Relaxed crystal structures

As2Te3O11 (P-1), relaxed in r2SCAN+D4:
{"group": "P-1", "cell": {"a": 6.547, "b": 7.666, "c": 10.344, "alpha": 68.26, "beta": 81.9, "gamma": 77.12}, "sites": [["As", "2i", 0.1865, 0.0961, 0.112], ["As", "2i", 0.3091, 0.387, 0.3923], ["Te", "2i", 0.1845, 0.7546, 0.5187], ["Te", "2i", 0.2709, 0.6038, 0.8458], ["Te", "2i", 0.29, 0.0423, 0.7954], ["O", "2i", 0.0295, 0.9337, 0.1517], ["O", "2i", 0.0549, 0.3104, 0.1161], ["O", "2i", 0.1523, 0.2242, 0.4427], ["O", "2i", 0.171, 0.5972, 0.4037], ["O", "2i", 0.2045, 0.5335, 0.683], ["O", "2i", 0.2414, 0.8468, 0.6895], ["O", "2i", 0.2992, 0.147, 0.9458], ["O", "2i", 0.3294, 0.7916, 0.9295], ["O", "2i", 0.3744, 0.9976, 0.227], ["O", "2i", 0.4103, 0.4319, 0.2269], ["O", "2i", 0.4952, 0.2972, 0.5116]]}

Te2O3F2 (Pmn21), relaxed in r2SCAN+D4:
{"group": "Pmn2_1", "cell": {"a": 9.347, "b": 6.272, "c": 4.167}, "sites": [["Te", "4b", 0.1829, 0.2089, 0], ["O", "2a", 0, 0.1027, 0.8403], ["O", "4b", 0.2013, 0.8906, 0.1699], ["F", "4b", 0.1472, 0.453, 0.7063]]}

Te2O3F2 (P-1), relaxed in r2SCAN+D4:
{"group": "P-1", "cell": {"a": 5.118, "b": 6.247, "c": 6.979, "alpha": 100.2, "beta": 112.99, "gamma": 87.34}, "sites": [["Te", "2i", 0.0977, 0.9031, 0.2133], ["Te", "2i", 0.6086, 0.475, 0.2435], ["O", "2i", 0.3087, 0.63, 0.2932], ["O", "2i", 0.0729, 0.817, 0.9336], ["O", "2i", 0.6819, 0.6498, 0.069], ["F", "2i", 0.4649, 0.0415, 0.2916], ["F", "2i", 0.868, 0.6986, 0.475]]}

Te2SeO7 (Pmn21), relaxed in r2SCAN+D4:
{"group": "Pmn2_1", "cell": {"a": 8.609, "b": 7.38, "c": 4.795}, "sites": [["Te", "4b", 0.2056, 0.1707, 0], ["Se", "2a", 0, 0.4589, 0.5698], ["O", "2a", 0, 0.1017, 0.8747], ["O", "4b", 0.2156, 0.9177, 0.1565], ["O", "4b", 0.158, 0.4293, 0.7638], ["O", "2a", 0, 0.6649, 0.4498], ["O", "2a", 0, 0.3039, 0.3218]]}

BiAsO4 (P21/m), relaxed in r2SCAN+D4:
{"group": "P2_1/m", "cell": {"a": 5.083, "b": 7.224, "c": 4.788, "beta": 96.67}, "sites": [["Bi", "2e", 0.1299, 0.25, 0.1548], ["As", "2e", 0.6151, 0.25, 0.6861], ["O", "2e", 0.2961, 0.25, 0.7581], ["O", "2e", 0.5824, 0.25, 0.3328], ["O", "4f", 0.7988, 0.0716, 0.8285]]}

MoTe2O7 (Pmn21), relaxed in r2SCAN+D4:
{"group": "Pmn2_1", "cell": {"a": 8.344, "b": 7.778, "c": 4.89}, "sites": [["Te", "4b", 0.2093, 0.1623, 0], ["Mo", "2a", 0, 0.4508, 0.5647], ["O", "2a", 0, 0.1049, 0.8477], ["O", "4b", 0.1994, 0.9263, 0.1731], ["O", "4b", 0.1742, 0.4057, 0.7629], ["O", "2a", 0, 0.6673, 0.4803], ["O", "2a", 0, 0.3111, 0.2749]]}

WTe2O7 (Pmn21), relaxed in r2SCAN+D4:
{"group": "Pmn2_1", "cell": {"a": 8.318, "b": 7.749, "c": 4.88}, "sites": [["Te", "4b", 0.2113, 0.1633, 0], ["W", "2a", 0, 0.451, 0.5751], ["O", "2a", 0, 0.1103, 0.846], ["O", "4b", 0.1994, 0.9238, 0.1699], ["O", "4b", 0.177, 0.4091, 0.7738], ["O", "2a", 0, 0.6702, 0.4875], ["O", "2a", 0, 0.312, 0.2831]]}

AsTeIO7 (Pc), relaxed in r2SCAN+D4:
{"group": "Pn", "cell": {"a": 8.158, "b": 7.484, "c": 4.704, "beta": 89.92}, "sites": [["Te", "2a", 0.208, 0.19, 0], ["I", "2a", 0.7796, 0.1769, -0.0028], ["As", "2a", -0.0086, 0.4499, 0.5772], ["O", "2a", 0.9884, 0.1079, 0.8572], ["O", "2a", 0.1838, 0.9091, 0.179], ["O", "2a", 0.786, 0.9256, 0.1636], ["O", "2a", 0.1653, 0.4131, 0.7754], ["O", "2a", 0.8209, 0.4134, 0.7847], ["O", "2a", -0.0101, 0.6657, 0.4941], ["O", "2a", -0.008, 0.3053, 0.3046]]}

AsTe2O6F (Pmn21), relaxed in r2SCAN+D4:
{"group": "Pmn2_1", "cell": {"a": 8.724, "b": 7.386, "c": 4.756}, "sites": [["Te", "4b", 0.2086, 0.1733, 0], ["As", "2a", 0, 0.4918, 0.6443], ["O", "2a", 0, 0.1061, 0.9078], ["O", "4b", 0.2283, 0.908, 0.1454], ["O", "4b", 0.1619, 0.4319, 0.808], ["O", "2a", 0, 0.6983, 0.5148], ["F", "2a", 0, 0.3452, 0.3547]]}

Te2SeO7 (Pnma), relaxed in r2SCAN+D4:
{"group": "Pnma", "cell": {"a": 14.972, "b": 8.579, "c": 4.729}, "sites": [["Te", "8d", 0.3351, 0.4558, 0.4407], ["Se", "4c", 0.4748, 0.25, 0.0013], ["O", "4c", 0.2994, 0.25, 0.3189], ["O", "8d", 0.2103, 0.4687, 0.5922], ["O", "8d", 0.4619, 0.4045, 0.2129], ["O", "4c", 0.5694, 0.25, 0.843], ["O", "4c", 0.3894, 0.25, 0.7745]]}

Te2SeO7 (P-1), relaxed in r2SCAN+D4:
{"group": "P-1", "cell": {"a": 5.508, "b": 6.547, "c": 9.544, "alpha": 77.41, "beta": 71, "gamma": 84.88}, "sites": [["Te", "2i", 0.9028, 0.8228, 0.1435], ["Te", "2i", 0.3765, 0.4094, 0.1742], ["Se", "2i", 0.2466, 0.8023, 0.3806], ["O", "2i", 0.0504, 0.5312, 0.1876], ["O", "2i", 0.132, 0.8547, 0.943], ["O", "2i", 0.5952, 0.6333, 0.0403], ["O", "2i", 0.1589, 0.9246, 0.2207], ["O", "2i", 0.3925, 0.5733, 0.341], ["O", "2i", 0.4661, 0.9535, 0.3736], ["O", "2i", -0.0064, 0.7618, 0.5239]]}
